Relaxed structures from a DFT study of HfCp(NMe2)3 adsorbed on bare anatase TiO2(101)

They can include metastable forms and reference structures, such as a clean host or a free molecule. Learned potentials proposed many of the starting structures, and made any amorphous part.

A slab (C11H23HfN3O160Ti80), relaxed in r2SCAN+rVV10 with the first 60 atoms held:
278
Lattice="15.2732 0 0 -6.3596 12.6643 0 0 0 37" pbc="T T F"
O 1.022 1.132 5
O 8.659 1.132 5
O -1.777 3.665 5
O 5.859 3.665 5
O 3.06 6.198 5
O 10.697 6.198 5
O 0.261 8.731 5
O 7.897 8.731 5
O -2.538 11.264 5
O 5.098 11.264 5
O 3.832 1.424 5.66
O 11.469 1.424 5.66
O 1.033 3.957 5.66
O 8.669 3.957 5.66
O -1.767 6.49 5.66
O 5.87 6.49 5.66
O 3.071 9.023 5.66
O 10.707 9.023 5.66
O 0.272 11.556 5.66
O 7.908 11.556 5.66
Ti 2.092 2.314 5.878
Ti 9.729 2.314 5.878
Ti -0.707 4.847 5.878
Ti 6.929 4.847 5.878
Ti -3.506 7.38 5.878
Ti 4.13 7.38 5.878
Ti 1.331 9.913 5.878
Ti 8.968 9.913 5.878
Ti -1.468 12.445 5.878
Ti 6.168 12.445 5.878
Ti 0.23 0.257 6.408
Ti 7.866 0.257 6.408
O 6.208 1.238 6.402
O 13.845 1.238 6.402
Ti 5.067 2.79 6.408
Ti 12.704 2.79 6.408
O 3.409 3.77 6.402
O 11.046 3.77 6.402
Ti 2.268 5.323 6.408
Ti 9.905 5.323 6.408
O 0.61 6.303 6.402
O 8.247 6.303 6.402
Ti -0.531 7.856 6.408
Ti 7.105 7.856 6.408
O -2.189 8.836 6.402
O 5.447 8.836 6.402
Ti -3.331 10.389 6.408
Ti 4.306 10.389 6.408
O -4.988 11.369 6.402
O 2.648 11.369 6.402
O 1.455 1.611 7.378
O 9.092 1.611 7.378
O -1.344 4.144 7.378
O 6.293 4.144 7.378
O 3.494 6.676 7.378
O 11.13 6.676 7.378
O 0.694 9.209 7.378
O 8.331 9.209 7.378
O -2.105 11.742 7.378
O 5.532 11.742 7.378
O 4.784 2.471 8.447
O 12.418 2.475 8.448
O 1.984 5.007 8.446
O 9.62 5.004 8.447
O 6.822 7.538 8.445
O 4.015 10.075 8.447
O 8.859 12.606 8.445
O -0.815 7.541 8.452
O -3.613 10.075 8.451
O 1.217 12.597 8.469
Ti 1.119 1.237 9.32
Ti 8.733 1.213 9.322
Ti -1.684 3.769 9.321
Ti 5.959 3.768 9.319
Ti 3.157 6.304 9.319
Ti 10.789 6.297 9.319
Ti 0.353 8.841 9.324
Ti 7.992 8.837 9.319
Ti -2.436 11.367 9.32
Ti 5.191 11.371 9.32
O 2.785 0.265 9.383
O 10.414 0.262 9.389
O -0.015 2.8 9.383
O 7.619 2.791 9.387
O 4.822 5.331 9.382
O 12.459 5.333 9.387
O 2.021 7.867 9.384
O 9.66 7.865 9.386
O -0.776 10.398 9.392
O 6.859 10.397 9.381
O 5.192 0.109 9.933
O 12.824 0.112 9.918
O 2.392 2.644 9.927
O 10.027 2.643 9.92
O -0.408 5.181 9.92
O 7.229 5.174 9.92
O -3.207 7.71 9.922
O 4.43 7.711 9.92
O 1.626 10.244 9.944
O 9.267 10.245 9.92
Ti 4.046 1.66 9.982
Ti 11.674 1.665 9.986
Ti 1.245 4.197 9.982
Ti 8.888 4.183 9.989
Ti -1.553 6.73 9.989
Ti 6.087 6.723 9.981
Ti -4.352 9.257 9.986
Ti 3.284 9.259 9.984
Ti 8.119 11.794 9.98
Ti 0.48 11.787 10.052
O 0.401 0.449 10.839
O 5.243 2.981 10.843
O 12.875 2.982 10.844
O 2.443 5.517 10.842
O 10.078 5.508 10.841
O 7.275 8.05 10.841
O 4.483 10.578 10.844
O 8.034 0.444 10.865
O -0.368 8.063 10.852
O -3.14 10.578 10.852
O 3.777 1.333 11.943
O 0.957 3.891 11.944
O 5.799 6.411 11.944
O 2.997 8.949 11.946
O 10.645 8.951 11.943
O 7.838 11.479 11.946
O 11.398 1.346 11.95
O 8.6 3.871 11.954
O -1.83 6.418 11.954
O 0.182 11.474 12.025
Ti 0.119 0.136 12.802
Ti 7.725 0.096 12.834
Ti 4.969 2.667 12.8
Ti 12.589 2.663 12.809
Ti 2.162 5.203 12.802
Ti 9.788 5.189 12.804
Ti 6.991 7.735 12.803
Ti -0.645 7.75 12.814
Ti -3.417 10.272 12.799
Ti 4.196 10.275 12.801
O 6.609 1.672 12.894
O 14.245 1.682 12.871
O 3.812 4.217 12.865
O 11.45 4.215 12.873
O 8.649 6.747 12.857
O 1.013 6.759 12.862
O -1.783 9.29 12.926
O 5.847 9.28 12.877
O -4.575 11.816 12.864
O 3.049 11.813 12.873
O 1.382 1.539 13.372
O 9.021 1.529 13.419
O -1.42 4.063 13.412
O 6.221 4.058 13.406
O 3.421 6.597 13.408
O 11.057 6.594 13.391
Ti 9.918 8.147 13.448
O 8.257 9.128 13.4
O 5.457 11.661 13.408
Ti 3.045 0.56 13.458
Ti 10.671 0.564 13.473
Ti 0.247 3.095 13.462
Ti 7.894 3.074 13.491
Ti -2.552 5.627 13.468
Ti 5.091 5.618 13.466
Ti 2.282 8.155 13.459
O 0.612 9.133 13.453
Ti 7.124 10.694 13.47
O -2.18 11.653 13.489
Ti -0.519 10.678 13.667
O 4.22 1.863 14.337
O 11.851 1.856 14.348
O 1.423 4.387 14.339
O 9.062 4.39 14.346
O 6.269 6.912 14.339
O -4.174 9.44 14.335
O 3.45 9.465 14.344
O 8.3 11.989 14.341
O -1.384 6.93 14.355
O 0.7 11.983 14.412
O 10.345 0.179 15.418
O 2.653 0.258 15.388
O -0.08 2.707 15.408
O 7.557 2.72 15.433
O 4.755 5.252 15.409
O 12.381 5.274 15.412
O 1.939 7.784 15.388
O 9.599 7.779 15.389
O 6.793 10.319 15.416
O -0.791 10.339 15.611
Ti 3.948 1.547 16.345
Ti 3.199 9.133 16.347
Ti -4.439 9.174 16.311
O 5.601 0.561 16.362
O 13.225 0.561 16.381
Ti 11.567 1.54 16.385
O 2.795 3.093 16.385
O 10.437 3.098 16.392
Ti 1.145 4.06 16.373
Ti 8.774 4.08 16.385
O 0.005 5.629 16.365
O 7.647 5.636 16.38
Ti -1.64 6.609 16.379
Ti 5.993 6.605 16.377
O 4.86 8.162 16.353
O 9.659 10.693 16.384
Ti 8.001 11.676 16.387
O -2.757 8.187 16.478
O 2.025 10.669 16.48
Ti 0.353 11.643 16.458
Ti -0.731 2.018 16.907
Ti 4.124 4.548 16.906
Ti 11.751 4.553 16.905
Ti 1.337 7.061 16.884
Ti 8.975 7.099 16.903
Ti 6.158 9.609 16.913
Ti 3.346 12.147 16.918
Ti -4.301 12.17 16.873
Ti 6.924 2.005 16.95
O -3.21 10.562 16.962
O 0.318 0.376 17.148
O 7.991 0.385 17.146
O 5.169 2.909 17.114
O 12.808 2.904 17.132
O 2.375 5.425 17.129
O 10.024 5.451 17.142
O 7.223 7.973 17.139
O 4.417 10.492 17.134
O -0.394 7.957 17.225
Ti -1.544 9.549 17.273
O 2.467 8.193 17.746
O 3.161 0.647 17.766
O 10.785 0.658 17.798
O 0.34 3.203 17.786
O 7.995 3.228 17.799
O -2.421 5.708 17.785
O 5.19 5.733 17.786
O 10.045 8.29 17.754
O 7.218 10.801 17.798
O -0.38 10.933 18.039
H 5.394 0.636 18.618
H -4.206 9.906 19.105
H 2.365 10.021 19.134
H 6.701 1.756 19.209
N -2.127 9.466 19.315
H -3.24 7.656 19.353
C 5.85 1.093 19.49
H 0.764 7.911 19.51
H -3.179 11.312 19.494
H -1.498 7.451 19.561
C -3.333 10.242 19.673
C -2.343 8.091 19.803
H 5.101 1.781 19.917
C 1.844 9.78 20.045
C 1.004 8.663 20.24
Hf -0.452 10.725 20.348
N 6.273 0.093 20.418
H -3.552 10.109 20.733
H -2.476 8.1 20.892
C 1.867 10.522 21.246
H 3.978 0.17 21.302
H 7.735 1.268 21.403
H 2.41 11.441 21.406
C 6.798 0.731 21.613
C 0.497 8.719 21.553
H 6.084 1.468 22.008
H -0.167 7.994 21.996
N -1.693 10.957 22.001
H -3.614 11.858 22.111
C -2.547 12.13 22.117
C 1.034 9.87 22.18
H 6.984 0.006 22.404
H -1.384 9.197 23.135
H -3.059 9.749 23.077
C -2.009 10.086 23.113
H -2.363 12.655 23.066
H 0.828 10.199 23.186
H -1.888 10.609 24.075

A slab (C11H23HfN3O160Ti80), relaxed in r2SCAN+rVV10 with the first 60 atoms held:
278
Lattice="15.2732 0 0 -6.3596 12.6643 0 0 0 37" pbc="T T F"
O 1.022 1.132 5
O 8.659 1.132 5
O -1.777 3.665 5
O 5.859 3.665 5
O 3.06 6.198 5
O 10.697 6.198 5
O 0.261 8.731 5
O 7.897 8.731 5
O -2.538 11.264 5
O 5.098 11.264 5
O 3.832 1.424 5.66
O 11.469 1.424 5.66
O 1.033 3.957 5.66
O 8.669 3.957 5.66
O -1.767 6.49 5.66
O 5.87 6.49 5.66
O 3.071 9.023 5.66
O 10.707 9.023 5.66
O 0.272 11.556 5.66
O 7.908 11.556 5.66
Ti 2.092 2.314 5.878
Ti 9.729 2.314 5.878
Ti -0.707 4.847 5.878
Ti 6.929 4.847 5.878
Ti -3.506 7.38 5.878
Ti 4.13 7.38 5.878
Ti 1.331 9.913 5.878
Ti 8.968 9.913 5.878
Ti -1.468 12.445 5.878
Ti 6.168 12.445 5.878
Ti 0.23 0.257 6.408
Ti 7.866 0.257 6.408
O 6.208 1.238 6.402
O 13.845 1.238 6.402
Ti 5.067 2.79 6.408
Ti 12.704 2.79 6.408
O 3.409 3.77 6.402
O 11.046 3.77 6.402
Ti 2.268 5.323 6.408
Ti 9.905 5.323 6.408
O 0.61 6.303 6.402
O 8.247 6.303 6.402
Ti -0.531 7.856 6.408
Ti 7.105 7.856 6.408
O -2.189 8.836 6.402
O 5.447 8.836 6.402
Ti -3.331 10.389 6.408
Ti 4.306 10.389 6.408
O -4.988 11.369 6.402
O 2.648 11.369 6.402
O 1.455 1.611 7.378
O 9.092 1.611 7.378
O -1.344 4.144 7.378
O 6.293 4.144 7.378
O 3.494 6.676 7.378
O 11.13 6.676 7.378
O 0.694 9.209 7.378
O 8.331 9.209 7.378
O -2.105 11.742 7.378
O 5.532 11.742 7.378
O 12.418 2.477 8.445
O 1.985 5.004 8.449
O 9.62 5.007 8.445
O -0.813 7.54 8.449
O 6.821 7.54 8.446
O -3.613 10.075 8.45
O 4.02 10.071 8.449
O 8.86 12.608 8.448
O 4.78 2.466 8.462
O 1.216 12.6 8.462
Ti 1.122 1.239 9.319
Ti 8.734 1.221 9.316
Ti -1.68 3.769 9.319
Ti 5.941 3.751 9.316
Ti 3.16 6.302 9.321
Ti 10.791 6.303 9.319
Ti 0.361 8.839 9.32
Ti 7.992 8.837 9.319
Ti -2.437 11.371 9.32
Ti 5.189 11.372 9.321
O 2.785 0.265 9.387
O 10.414 0.264 9.386
O -0.013 2.8 9.382
O 7.614 2.792 9.389
O 4.821 5.327 9.386
O 12.461 5.335 9.384
O 2.025 7.865 9.383
O 9.662 7.868 9.384
O -0.776 10.397 9.388
O 6.86 10.399 9.385
O 5.188 0.108 9.943
O 12.824 0.115 9.916
O 2.392 2.643 9.933
O 10.024 2.645 9.915
O -0.406 5.178 9.925
O 7.229 5.175 9.915
O -3.206 7.713 9.922
O 4.431 7.708 9.926
O 1.63 10.242 9.934
O 9.267 10.246 9.921
Ti 4.038 1.651 10.031
Ti 11.672 1.667 9.98
Ti 1.248 4.197 9.986
Ti 8.881 4.19 9.981
Ti -1.553 6.73 9.984
Ti 6.093 6.717 9.983
Ti -4.352 9.263 9.984
Ti 3.29 9.256 9.988
Ti 0.478 11.78 10.036
Ti 8.118 11.796 9.982
O 0.411 0.452 10.846
O 12.878 2.982 10.839
O 2.441 5.517 10.845
O 10.075 5.515 10.838
O 7.28 8.046 10.84
O -0.354 8.057 10.848
O -3.15 10.586 10.849
O 4.477 10.582 10.845
O 8.035 0.447 10.857
O 5.236 2.979 10.857
O 11.4 1.352 11.944
O 8.599 3.883 11.947
O -1.825 6.421 11.944
O 5.807 6.411 11.949
O 10.648 8.958 11.946
O 7.842 11.49 11.942
O 3.756 1.334 11.991
O 0.973 3.875 11.953
O 2.997 8.95 11.957
O 0.194 11.467 11.993
Ti 0.137 0.145 12.797
Ti 7.728 0.115 12.804
Ti 4.939 2.645 12.803
Ti 12.6 2.669 12.8
Ti 2.169 5.204 12.808
Ti 9.793 5.202 12.801
Ti -0.626 7.749 12.8
Ti 6.994 7.739 12.803
Ti -3.421 10.281 12.801
Ti 4.19 10.278 12.809
O 6.606 1.681 12.886
O 14.258 1.69 12.869
O 3.816 4.216 12.88
O 11.455 4.223 12.859
O 1.021 6.759 12.872
O 8.654 6.756 12.868
O -1.778 9.289 12.892
O 5.851 9.289 12.863
O -4.577 11.821 12.889
O 3.045 11.818 12.88
O 9.017 1.536 13.403
O -1.413 4.068 13.404
O 6.222 4.063 13.411
O 3.428 6.597 13.409
O 11.06 6.604 13.389
O 8.261 9.136 13.39
O 5.456 11.669 13.402
Ti 10.67 0.574 13.464
O 1.382 1.527 13.454
Ti 0.253 3.102 13.474
Ti 7.885 3.091 13.47
Ti -2.552 5.629 13.452
Ti 5.103 5.614 13.473
Ti 2.301 8.155 13.482
Ti 9.924 8.164 13.452
O 0.622 9.127 13.458
Ti 7.117 10.696 13.452
O -2.178 11.658 13.463
Ti 3.033 0.539 13.597
Ti -0.527 10.667 13.611
O 11.859 1.868 14.337
O 1.426 4.4 14.346
O 9.065 4.396 14.341
O -1.377 6.932 14.341
O 6.266 6.931 14.344
O -4.165 9.462 14.347
O 8.308 11.987 14.337
O 4.226 1.869 14.37
O 3.471 9.46 14.352
O 0.669 12.002 14.373
O 10.358 0.203 15.411
O -0.087 2.748 15.42
O 7.562 2.735 15.419
O 4.761 5.273 15.421
O 12.383 5.275 15.388
O 1.983 7.782 15.43
O 9.608 7.811 15.392
O 6.806 10.323 15.391
O 2.741 0.175 15.519
O -0.848 10.336 15.525
Ti -1.634 6.642 16.339
Ti -4.425 9.175 16.343
Ti 8.052 11.702 16.333
O 5.608 0.585 16.427
O 13.253 0.583 16.36
Ti 3.935 1.556 16.359
Ti 11.588 1.552 16.374
O 2.811 3.132 16.375
O 10.446 3.108 16.382
Ti 1.154 4.092 16.385
Ti 8.788 4.089 16.38
O 0.018 5.649 16.369
O 7.649 5.647 16.384
Ti 5.984 6.629 16.384
O -2.764 8.211 16.424
O 4.85 8.179 16.394
Ti 3.188 9.163 16.39
O 2.061 10.711 16.39
O 9.723 10.731 16.414
Ti 0.381 11.68 16.366
Ti -0.724 2.042 16.911
Ti 6.928 2.037 16.919
Ti 4.137 4.56 16.92
Ti 11.762 4.568 16.886
Ti 1.343 7.085 16.927
Ti 8.962 7.1 16.88
Ti 6.167 9.641 16.893
Ti 3.358 12.172 16.909
O 0.33 0.398 17.149
O 8 0.404 17.138
O 5.192 2.941 17.141
O 12.817 2.92 17.137
O 10.029 5.46 17.126
O 7.23 7.997 17.129
O 4.429 10.522 17.14
O 2.381 5.449 17.175
O -0.4 7.964 17.17
Ti -1.467 9.613 17.203
Ti -4.281 12.166 17.183
O -3.212 10.515 17.306
O 10.811 0.677 17.789
O 3.179 0.811 17.841
O 0.364 3.21 17.801
O 8.001 3.226 17.796
O -2.411 5.724 17.755
O 5.198 5.759 17.799
O 2.391 8.293 17.809
O 10.035 8.278 17.758
O 7.231 10.839 17.76
O -0.304 10.88 17.848
H 5.422 0.448 18.754
H 8.96 10.678 18.965
H -2.264 7.249 19.221
H -3.634 8.332 19.197
H 1.541 1.261 19.506
N -1.739 9.292 19.455
H 0.378 9.472 19.519
H 10.317 9.716 19.493
N -4.573 11.818 19.461
H 0.05 0.334 19.692
H -0.236 7.834 19.739
C -2.671 8.154 19.671
C 9.796 10.659 19.665
C 5.257 0.271 19.802
C 1.111 0.369 19.957
C -0.415 8.887 19.978
H 3.522 1.576 20.246
Hf -2.716 11.072 20.325
H 0.442 11.421 20.281
C 4.232 0.841 20.587
C -0.397 12.013 20.604
H -2.837 7.95 20.732
H 9.383 10.641 20.676
H 1.173 0.468 21.047
H -0.34 8.989 21.066
C 4.3 0.268 21.876
C -0.988 12.008 21.886
N -3.459 10.21 22.014
H -1.842 8.88 22.317
H -5.026 11.607 22.281
H 3.638 0.477 22.703
H -0.69 11.395 22.724
C -4.485 10.836 22.827
C -2.683 9.317 22.853
H -3.304 8.487 23.217
H 10.052 10.096 23.168
H -2.284 9.838 23.737
H -4.053 11.306 23.725

A slab (C11H23HfN3O160Ti80), relaxed in r2SCAN+rVV10 with the first 60 atoms held:
278
Lattice="15.2732 0 0 -6.3596 12.6643 0 0 0 37" pbc="T T F"
O 1.022 1.132 5
O 8.659 1.132 5
O -1.777 3.665 5
O 5.859 3.665 5
O 3.06 6.198 5
O 10.697 6.198 5
O 0.261 8.731 5
O 7.897 8.731 5
O -2.538 11.264 5
O 5.098 11.264 5
O 3.832 1.424 5.66
O 11.469 1.424 5.66
O 1.033 3.957 5.66
O 8.669 3.957 5.66
O -1.767 6.49 5.66
O 5.87 6.49 5.66
O 3.071 9.023 5.66
O 10.707 9.023 5.66
O 0.272 11.556 5.66
O 7.908 11.556 5.66
Ti 2.092 2.314 5.878
Ti 9.729 2.314 5.878
Ti -0.707 4.847 5.878
Ti 6.929 4.847 5.878
Ti -3.506 7.38 5.878
Ti 4.13 7.38 5.878
Ti 1.331 9.913 5.878
Ti 8.968 9.913 5.878
Ti -1.468 12.445 5.878
Ti 6.168 12.445 5.878
Ti 0.23 0.257 6.408
Ti 7.866 0.257 6.408
O 6.208 1.238 6.402
O 13.845 1.238 6.402
Ti 5.067 2.79 6.408
Ti 12.704 2.79 6.408
O 3.409 3.77 6.402
O 11.046 3.77 6.402
Ti 2.268 5.323 6.408
Ti 9.905 5.323 6.408
O 0.61 6.303 6.402
O 8.247 6.303 6.402
Ti -0.531 7.856 6.408
Ti 7.105 7.856 6.408
O -2.189 8.836 6.402
O 5.447 8.836 6.402
Ti -3.331 10.389 6.408
Ti 4.306 10.389 6.408
O -4.988 11.369 6.402
O 2.648 11.369 6.402
O 1.455 1.611 7.378
O 9.092 1.611 7.378
O -1.344 4.144 7.378
O 6.293 4.144 7.378
O 3.494 6.676 7.378
O 11.13 6.676 7.378
O 0.694 9.209 7.378
O 8.331 9.209 7.378
O -2.105 11.742 7.378
O 5.532 11.742 7.378
O 4.785 2.469 8.447
O 12.417 2.474 8.445
O 1.984 5.006 8.445
O 9.619 5.005 8.445
O 6.82 7.54 8.448
O 4.017 10.072 8.449
O 8.859 12.605 8.445
O -0.814 7.542 8.45
O -3.615 10.074 8.451
O 1.215 12.597 8.469
Ti 1.119 1.235 9.319
Ti 8.731 1.214 9.322
Ti -1.684 3.766 9.319
Ti 5.956 3.768 9.32
Ti 3.156 6.304 9.32
Ti 10.787 6.302 9.32
Ti 0.356 8.841 9.32
Ti 7.991 8.837 9.321
Ti -2.437 11.364 9.323
Ti 5.189 11.371 9.321
O 2.786 0.263 9.384
O 10.412 0.262 9.388
O -0.016 2.798 9.382
O 7.616 2.791 9.388
O 4.821 5.332 9.384
O 12.458 5.333 9.385
O 2.022 7.866 9.385
O 9.659 7.866 9.386
O -0.776 10.397 9.392
O 6.858 10.397 9.383
O 5.191 0.107 9.941
O 12.823 0.112 9.917
O 2.392 2.643 9.921
O 10.025 2.644 9.919
O -0.408 5.179 9.918
O 7.228 5.175 9.916
O -3.209 7.711 9.92
O 4.428 7.71 9.928
O 1.627 10.243 9.938
O 9.267 10.245 9.921
Ti 4.046 1.659 9.983
Ti 11.672 1.665 9.983
Ti 1.245 4.195 9.979
Ti 8.887 4.185 9.982
Ti -1.556 6.726 9.983
Ti 6.087 6.723 9.985
Ti -4.352 9.262 9.988
Ti 3.286 9.26 9.988
Ti 8.118 11.794 9.98
Ti 0.48 11.785 10.052
O 0.402 0.449 10.841
O 5.236 2.983 10.845
O 12.875 2.98 10.839
O 2.438 5.515 10.841
O 10.07 5.514 10.84
O 7.276 8.049 10.844
O 4.476 10.581 10.846
O 8.031 0.445 10.865
O -0.363 8.062 10.852
O -3.143 10.573 10.852
O 3.766 1.338 11.945
O 11.395 1.346 11.945
O 0.963 3.878 11.943
O 8.593 3.879 11.948
O -1.832 6.418 11.939
O 5.806 6.406 11.948
O 7.838 11.477 11.944
O 2.99 8.953 11.954
O 10.642 8.95 11.952
O 0.196 11.458 12.024
Ti 0.119 0.134 12.803
Ti 7.716 0.098 12.832
Ti 4.96 2.666 12.802
Ti 12.588 2.658 12.803
Ti 2.158 5.2 12.802
Ti 9.781 5.198 12.805
Ti 6.988 7.735 12.807
Ti -0.638 7.752 12.796
Ti -3.425 10.263 12.812
Ti 4.188 10.274 12.81
O 6.605 1.677 12.882
O 14.246 1.681 12.866
O 3.805 4.21 12.878
O 11.442 4.213 12.856
O 8.643 6.75 12.874
O 1.012 6.76 12.869
O -1.781 9.283 12.924
O 5.843 9.281 12.873
O -4.579 11.812 12.862
O 3.038 11.813 12.885
O 1.38 1.529 13.405
O 9.014 1.534 13.413
O -1.422 4.061 13.397
O 6.214 4.058 13.405
Ti -2.565 5.615 13.442
O 3.425 6.595 13.385
O 11.051 6.596 13.386
O 8.254 9.129 13.407
O 5.452 11.664 13.401
Ti 3.044 0.552 13.459
Ti 10.664 0.566 13.471
Ti 0.245 3.094 13.463
Ti 7.89 3.079 13.473
Ti 5.087 5.619 13.471
Ti 2.288 8.155 13.473
Ti 9.92 8.159 13.466
O 0.611 9.123 13.486
Ti 7.116 10.694 13.462
O -2.176 11.651 13.455
Ti -0.527 10.674 13.667
O 4.224 1.845 14.343
O 11.852 1.861 14.341
O 1.409 4.394 14.338
O 9.056 4.387 14.346
O -1.397 6.918 14.331
O 6.252 6.92 14.346
O 8.29 11.99 14.339
O -4.173 9.447 14.353
O 3.453 9.466 14.353
O 0.661 12.011 14.413
O 2.703 0.174 15.391
O 10.347 0.19 15.407
O -0.096 2.717 15.409
O 7.535 2.73 15.419
O 4.742 5.253 15.416
O 12.367 5.261 15.382
O 2.023 7.735 15.405
O 9.602 7.775 15.407
O 6.783 10.316 15.406
O -0.832 10.361 15.6
Ti -1.642 6.629 16.304
O 5.575 0.558 16.449
O 13.22 0.562 16.384
Ti 11.558 1.546 16.378
Ti 3.928 1.551 16.352
O 2.793 3.102 16.352
O 10.425 3.099 16.389
Ti 1.134 4.064 16.379
Ti 8.77 4.074 16.389
O -0.007 5.613 16.384
O 7.631 5.627 16.388
Ti 5.97 6.604 16.384
O 4.829 8.153 16.4
Ti 3.174 9.144 16.377
Ti -4.466 9.156 16.375
O 2.014 10.683 16.427
O 9.664 10.699 16.362
Ti 7.994 11.677 16.375
O -2.796 8.193 16.473
Ti 0.338 11.651 16.451
Ti -0.741 2.021 16.905
Ti 6.91 2.012 16.915
Ti 4.108 4.547 16.915
Ti 11.756 4.568 16.895
Ti 1.326 7.064 16.886
Ti 8.947 7.082 16.901
O -0.382 7.992 16.949
Ti 6.146 9.611 16.903
Ti 3.333 12.148 16.907
Ti -4.315 12.162 16.884
O 0.316 0.371 17.131
O 7.979 0.398 17.112
O 5.153 2.905 17.148
O 12.803 2.914 17.125
O 10.009 5.446 17.143
O 7.207 7.97 17.127
O 4.413 10.502 17.11
O 2.366 5.419 17.156
O -3.258 10.523 17.217
Ti -1.546 9.548 17.267
O -2.435 5.744 17.748
O 3.084 0.716 17.752
O 10.776 0.669 17.785
O 0.345 3.187 17.789
O 7.973 3.201 17.8
O 5.181 5.728 17.795
O 2.361 8.266 17.789
O 9.985 8.292 17.782
O 7.215 10.794 17.786
O -0.382 10.893 18.011
H 2.837 11.551 18.953
H -0.833 6.952 19.11
H -3.147 7.616 19.136
N -1.507 8.963 19.342
H 0.457 8.153 19.421
H 1.862 10.14 19.401
H 4.57 1.092 19.542
H -3.602 9.279 19.528
H -3.496 11.689 19.473
H 8.763 0.971 19.668
C -0.569 7.864 19.655
C -2.862 8.502 19.709
C 2.226 11.109 19.763
N 1.173 12 20.164
C 4.418 0.37 20.328
Hf -0.578 10.941 20.318
C -2.847 11.951 20.289
C 8.065 0.651 20.452
H 7.272 1.396 20.505
H 2.962 10.91 20.556
H -0.603 7.62 20.716
H -2.906 8.227 20.769
H 8.619 0.674 21.404
C -2.753 11.25 21.515
C 5.076 0.327 21.583
H -3.317 10.371 21.785
H 5.829 1.012 21.935
N 0.178 9.828 21.901
H -1.6 8.709 22.159
H 1.916 10.965 22.271
C -1.795 11.901 22.316
C -0.672 8.948 22.678
C 1.297 10.207 22.742
H -0.169 7.998 22.911
H 1.929 9.34 22.985
H -1.48 11.603 23.304
H -0.948 9.404 23.644
H 0.946 10.62 23.704
